Relaxed surfaces of Lu3HfAs4 (Cmmm)

Miller indices refer to the conventional cell with roughly a = 8.0 Å, b = 11.2 Å, c = 4.0 Å. A slab's termination, or an adsorbate's site, needn't be the most stable one. Unless it was free, the lattice is the bulk crystal's, which may come from another functional.

A (010) slab (12 As, 3 Hf and 9 Lu atoms), relaxed in r2SCAN with the first 8 atoms held:
24
Lattice="3.9454 0 0 0 7.9272 0 0 0 29.247" pbc="T T F"
As 0 3.964 13.204
As 0 0 13.298
Lu 1.973 1.982 13.251
Lu 1.973 5.945 13.251
Hf 0 0 16.043
As 1.973 1.92 16.043
Lu 0 3.964 16.043
As 1.973 6.008 16.043
As 0 0 7.541
As 0 3.964 7.648
Lu 1.973 1.974 7.758
Lu 1.973 5.953 7.758
Lu 0 0 10.466
As 1.973 2.046 10.469
Hf 0 3.964 10.47
As 1.973 5.881 10.469
As 0 0 18.787
Lu 1.973 1.965 18.831
As 0 3.964 18.828
Lu 1.973 5.963 18.831
Hf 0 3.964 21.39
Lu 0 0 21.506
As 1.973 2.073 21.759
As 1.973 5.854 21.759

A (201) slab (16 As, 4 Hf and 12 Lu atoms), relaxed in r2SCAN:
32
Lattice="7.9029 0 0 0.0122 7.9029 0 0 0 23.7166" pbc="T T F"
As 7.854 3.993 7.53
As 4.005 7.848 7.53
As 7.86 7.848 7.524
As 3.995 3.989 7.621
Lu 1.976 1.973 7.795
Lu 5.926 1.967 7.771
Lu 1.976 5.923 7.771
Hf 5.926 5.917 7.918
Lu 0.009 0.009 10.432
Lu 3.946 0.006 10.432
Lu 0.012 3.946 10.432
As 2.008 2.005 10.519
As 5.897 2.009 10.489
Hf 3.944 3.938 10.467
As 2.018 5.894 10.489
As 5.906 5.897 10.491
As 0.04 0.04 13.225
As 3.928 0.042 13.228
Hf 2.002 1.999 13.249
As 0.048 3.927 13.228
As 3.938 3.932 13.198
Lu 5.933 1.99 13.285
Lu 1.999 5.93 13.285
Lu 5.937 5.928 13.285
Hf 0.019 0.019 15.799
Lu 3.969 0.013 15.946
Lu 0.019 3.969 15.946
Lu 3.97 3.964 15.922
As 1.95 1.947 16.096
As 5.994 1.943 16.187
As 1.952 5.991 16.187
As 6.001 5.991 16.192
